Relaxed crystal structures

Na2Mn2S3 (C2/c), relaxed in r2SCAN:
{"group": "C2/c", "cell": {"a": 14.787, "b": 13.168, "c": 6.813, "beta": 116.93}, "sites": [["Na", "4e", 0, 0.0701, 0.25], ["Na", "4e", 0, 0.7827, 0.25], ["Na", "8f", 0.1003, 0.4144, 0.6299], ["Mn", "8f", 0.1877, 0.2386, 0.2628], ["Mn", "8f", 0.212, 0.0758, 0.7938], ["S", "8f", 0.113, 0.3841, 0.0491], ["S", "8f", 0.1361, 0.2179, 0.5513], ["S", "8f", 0.1497, 0.0757, 0.0707]]}

Cs2Mn3S4 (Ibam), relaxed in r2SCAN:
{"group": "Ibam", "cell": {"a": 5.856, "b": 11.464, "c": 14.221}, "sites": [["Cs", "8j", 0.2343, 0.1205, 0], ["Mn", "4b", 0.5, 0, 0.25], ["Mn", "8g", 0, 0.2375, 0.25], ["S", "16k", 0.225, 0.3666, 0.1558]]}

MnGa2S4 (Pna21), relaxed in r2SCAN:
{"group": "Pna2_1", "cell": {"a": 12.869, "b": 7.666, "c": 6.18}, "sites": [["Ga", "4a", 0.1643, -0.0129, 0.0005], ["Mn", "4a", 0.4182, 0.2381, -0.0014], ["Ga", "4a", 0.4113, 0.7318, 0], ["S", "4a", 0.1733, -0.0061, 0.3708], ["S", "4a", 0.1691, 0.4769, 0.3685], ["S", "4a", 0.4196, 0.2387, 0.392], ["S", "4a", 0.4046, 0.7401, 0.3705]]}

Mn5Fe2S8 (Cm), relaxed in r2SCAN:
{"group": "Cm", "cell": {"a": 13.208, "b": 7.729, "c": 6.3, "beta": 90.07}, "sites": [["Fe", "2a", 0.1667, 0, 0], ["Fe", "2a", 0.8333, 0, 0.5162], ["Mn", "4b", 0.4224, 0.2613, -0.0022], ["Mn", "2a", 0.3371, 0, 0.5036], ["Mn", "4b", 0.0917, 0.2567, 0.5189], ["S", "2a", 0.1685, 0, 0.3631], ["S", "2a", 0.676, 0, 0.3844], ["S", "4b", 0.4186, 0.2603, 0.3856], ["S", "2a", 0.8322, 0, 0.8672], ["S", "2a", 0.3336, 0, 0.8863], ["S", "4b", 0.0921, 0.2432, 0.8908]]}

Co2Mn5S8 (Cm), relaxed in r2SCAN:
{"group": "Cm", "cell": {"a": 13.05, "b": 7.585, "c": 6.268, "beta": 90.3}, "sites": [["Co", "2a", 0.1667, 0, 0], ["Co", "2a", 0.8334, 0, 0.5338], ["Mn", "4b", 0.4273, 0.2567, 0.0169], ["Mn", "2a", 0.34, 0, 0.517], ["Mn", "4b", 0.0937, 0.2502, 0.5303], ["S", "2a", 0.1716, 0, 0.3677], ["S", "2a", 0.6772, 0, 0.404], ["S", "4b", 0.4228, 0.2639, 0.3972], ["S", "2a", 0.8403, 0, 0.8805], ["S", "2a", 0.3367, 0, 0.9018], ["S", "4b", 0.0969, 0.2495, 0.9018]]}

Mn3FeS4 (Pmn21), relaxed in r2SCAN:
{"group": "Pmn2_1", "cell": {"a": 7.705, "b": 6.779, "c": 6.382}, "sites": [["Fe", "2a", 0, 0.833, 0], ["Mn", "2a", 0, 0.1657, 0.5029], ["Mn", "4b", 0.2507, 0.3318, 0.002], ["S", "2a", 0, 0.8359, 0.3666], ["S", "2a", 0, 0.1577, 0.8791], ["S", "4b", 0.2546, 0.3331, 0.3785]]}

Mn5Fe2S8 (Aea2), relaxed in r2SCAN:
{"group": "Aea2", "cell": {"a": 7.661, "b": 15.281, "c": 10.932}, "sites": [["Fe", "8b", 0.7545, 0.1239, 0.25], ["Mn", "4a", 0, 0, 0.4897], ["Mn", "8b", -0.0004, 0.2458, 0.0044], ["Mn", "8b", 0.243, 0.1176, 0.2501], ["S", "8b", -0.0105, 0.1228, 0.1299], ["S", "8b", 0.0076, 0.376, 0.1285], ["S", "8b", 0.2564, -0.0079, 0.3732], ["S", "8b", 0.25, 0.2512, 0.3706]]}

Mn5Fe2S8 (P2), relaxed in r2SCAN:
{"group": "P2", "cell": {"a": 5.536, "b": 10.601, "c": 5.445, "beta": 90.03}, "sites": [["Fe", "1d", 0.5, 0, 0.5], ["Fe", "1c", 0.5, 0.243, 0], ["Mn", "1b", 0, 0.2326, 0.5], ["Mn", "1a", 0, 0.5013, 0], ["Mn", "1d", 0.5, 0.5016, 0.5], ["Mn", "1c", 0.5, 0.7668, 0], ["Mn", "1b", 0, 0.7638, 0.5], ["S", "2e", 0.2716, 0.123, 0.2422], ["S", "2e", 0.255, 0.3663, 0.7582], ["S", "2e", 0.2488, 0.6303, 0.2485], ["S", "2e", 0.2542, 0.8902, 0.7402]]}

Mn5Fe2S8 (I4/mmm), relaxed in r2SCAN:
{"group": "I4/mmm", "cell": {"a": 7.169, "c": 10.107}, "sites": [["Mn", "2b", 0, 0, 0.5], ["Fe", "4c", 0, 0.5, 0], ["Mn", "8f", 0.25, 0.25, 0.25], ["S", "4d", 0, 0.5, 0.25], ["S", "8h", 0.2586, 0.2586, 0], ["S", "4e", 0, 0, 0.2591]]}
